Relaxed surfaces of K2CuNbSe4 (Fddd)

Miller indices refer to the conventional cell with roughly a = 5.7 Å, b = 13.3 Å, c = 23.8 Å. A slab's termination, or an adsorbate's site, needn't be the most stable one. Unless it was free, the lattice is the bulk crystal's, which may come from another functional.

A (001) slab (2 Cu, 4 K, 2 Nb and 8 Se atoms), relaxed in r2SCAN+rVV10:
16
Lattice="5.7093 0 0 2.8546 6.6941 0 0 0 24.8363" pbc="T T F"
K 2.141 1.674 7.984
Se 5.001 3.628 8.057
Se 7.845 6.414 8.057
Nb 3.568 5.021 9.404
Cu 6.423 5.021 9.462
Se 2.182 3.631 10.816
Se 4.954 6.41 10.816
K 4.996 1.674 11.127
K 3.568 5.021 13.709
Se 3.609 0.284 14.021
Se 6.382 3.063 14.021
Cu 2.141 1.674 15.375
Nb 4.996 1.674 15.433
Se 0.719 0.281 16.78
Se 3.563 3.067 16.78
K 6.423 5.021 16.852

A (011) slab (4 Cu, 8 K, 4 Nb and 16 Se atoms), relaxed in r2SCAN+rVV10:
32
Lattice="5.7093 0 0 0 13.6432 0 0 0 25.5908" pbc="T T F"
Se 0.608 6.01 7.971
Se 2.247 12.832 7.971
K 0.531 2.288 8.058
K 2.323 9.109 8.058
Se 3.42 3.485 9.248
Se 5.144 10.307 9.248
Nb 2.029 5.381 9.81
Cu 4.887 5.363 9.826
Nb 0.826 12.202 9.81
Cu 3.677 12.185 9.826
Se 5.116 0.386 10.516
Se 3.447 7.207 10.516
Se 0.633 4.767 11.679
Se 2.221 11.588 11.679
K 2.254 1.611 11.999
K 0.6 8.432 11.999
K 3.455 5.464 13.592
K 5.109 12.285 13.592
Se 5.076 2.308 13.911
Se 3.488 9.129 13.911
Se 0.593 6.689 15.075
Se 2.262 13.51 15.075
Cu 0.822 1.711 15.765
Nb 3.68 1.693 15.781
Cu 2.032 8.533 15.765
Nb 4.884 8.515 15.781
Se 2.289 3.589 16.343
Se 0.566 10.411 16.343
K 5.178 4.787 17.533
K 3.386 11.608 17.533
Se 5.101 1.064 17.62
Se 3.463 7.886 17.62

A (013) slab (8 Cu, 16 K, 8 Nb and 32 Se atoms), relaxed in r2SCAN+rVV10:
64
Lattice="5.7093 0 0 0 23.3372 0 0 0 29.5746" pbc="T T F"
Se 3.536 5.466 7.866
Se 2.173 17.135 7.866
Se 0.709 7.847 9.294
Se 5 19.516 9.294
K 3.473 2.511 9.545
K 2.237 14.18 9.545
Nb 4.987 5.941 9.696
Nb 0.723 17.609 9.696
Cu 2.133 5.918 9.77
Cu 3.577 17.587 9.77
K 3.523 9.408 10.086
K 2.186 21.076 10.086
Se 0.65 4.016 10.205
Se 5.059 15.685 10.205
Se 0.652 11.394 11.024
Se 5.058 23.062 11.024
Se 3.612 6.403 11.653
Se 2.097 18.071 11.653
Se 2.254 2.028 12.661
Se 3.455 13.697 12.661
K 0.691 7.936 12.835
K 5.018 19.604 12.835
Cu 0.803 0.102 12.968
Nb 3.661 0.101 12.973
Nb 2.048 11.77 12.973
Cu 4.906 11.771 12.968
K 5.097 3.839 13.375
Se 3.464 9.862 13.441
K 0.612 15.508 13.375
Se 2.245 21.53 13.441
Se 2.215 5.374 14.707
Se 3.494 17.042 14.707
Se 5.07 0.535 14.868
Se 0.64 12.203 14.868
Se 5.1 7.715 16.133
Se 0.61 19.383 16.133
K 2.242 2.069 16.199
K 3.467 13.737 16.199
Nb 0.807 5.807 16.601
Cu 3.658 5.806 16.607
Cu 2.052 17.474 16.607
Nb 4.903 17.475 16.601
K 2.164 9.641 16.739
K 3.546 21.309 16.739
Se 5.109 3.88 16.914
Se 0.601 15.548 16.914
Se 4.952 11.174 17.922
Se 0.757 22.842 17.922
Se 2.203 6.183 18.551
Se 3.506 17.852 18.551
Se 3.505 1.892 19.369
Se 2.205 13.561 19.369
K 5.041 8.169 19.489
K 0.669 19.838 19.489
Cu 0.722 11.659 19.804
Cu 4.987 23.327 19.804
Nb 3.577 11.636 19.879
Nb 2.132 23.305 19.879
K 0.618 3.397 20.03
K 5.091 15.066 20.03
Se 2.146 9.73 20.28
Se 3.563 21.398 20.28
Se 0.681 0.442 21.709
Se 5.028 12.11 21.709

A (012) slab (6 Cu, 12 K, 6 Nb and 24 Se atoms), relaxed in r2SCAN+rVV10 with the first 22 atoms held:
48
Lattice="5.7093 0 0 2.8546 17.9044 0 0 0 30.5784" pbc="T T F"
Se 7.871 14.553 12.055
Se 3.589 9.926 12.225
K 2.141 2.213 12.932
K 3.568 6.45 13.202
Se 4.975 16.641 13.909
Se 6.402 12.015 14.079
Cu 2.141 10.059 14.178
Nb 4.996 10.059 14.178
Se 6.402 8.104 14.277
Se 4.975 3.477 14.447
K 3.568 13.668 15.154
K 4.996 0.001 15.424
Se 3.589 10.192 16.131
Se 2.162 5.565 16.301
Cu 0.714 3.61 16.4
Nb 3.568 3.61 16.4
Se 2.162 1.654 16.5
Se 6.444 14.932 16.669
K 4.996 7.219 17.377
K 6.423 11.456 17.646
Se 4.975 3.742 18.354
Se 3.547 17.02 18.523
Se 6.386 4.813 7.866
K 0.592 1.549 8.964
Nb 2.132 4.978 9.745
Se 3.567 6.929 9.681
Cu 4.989 4.942 9.822
Se 3.5 2.996 9.907
Se 5 16.459 9.995
K 6.393 8.297 10.838
K 5.046 13.117 11.231
Se 6.474 5.105 11.758
Se 5.024 0.562 11.944
Nb 3.577 16.518 11.938
Cu 6.421 16.525 11.957
Se 3.54 13.107 18.635
Cu 4.997 15.049 18.621
Nb 7.842 15.055 18.64
Se 2.09 8.564 18.82
K 3.518 0.552 19.347
K 2.171 5.372 19.74
Se 6.419 15.115 20.583
Se 5.064 10.673 20.672
Cu 3.575 8.727 20.756
Nb 6.431 8.691 20.833
Se 4.997 6.74 20.898
K 2.263 12.12 21.614
Se 2.178 8.856 22.713

A (001) slab (4 Cu, 8 K, 4 Nb and 16 Se atoms), relaxed in r2SCAN+rVV10 with the first 16 atoms held:
32
Lattice="5.7093 0 0 2.8546 6.6941 0 0 0 36.7244" pbc="T T F"
K 3.568 5.021 13.724
Se 3.589 0.277 14.018
Se 6.402 3.07 14.018
Cu 2.141 1.674 15.39
Nb 4.996 1.674 15.39
Se 0.693 0.277 16.763
Se 3.589 3.07 16.763
K 6.423 5.021 17.056
K 4.996 1.674 19.668
Se 2.12 3.624 19.962
Se 5.017 6.417 19.962
Cu 3.568 5.021 21.334
Nb 6.423 5.021 21.334
Se 5.017 3.624 22.707
Se 7.829 6.417 22.707
K 2.141 1.674 23
K 2.141 1.674 7.984
Se 5.001 3.628 8.057
Se 7.845 6.414 8.057
Nb 3.568 5.021 9.404
Cu 6.423 5.021 9.462
Se 2.182 3.631 10.816
Se 4.954 6.41 10.816
K 4.996 1.674 11.127
K 6.423 5.021 25.597
Se 0.755 0.284 25.909
Se 3.527 3.063 25.909
Nb 2.141 1.674 27.321
Cu 4.996 1.674 27.263
Se 3.573 0.281 28.668
Se 6.418 3.067 28.668
K 3.568 5.021 28.74
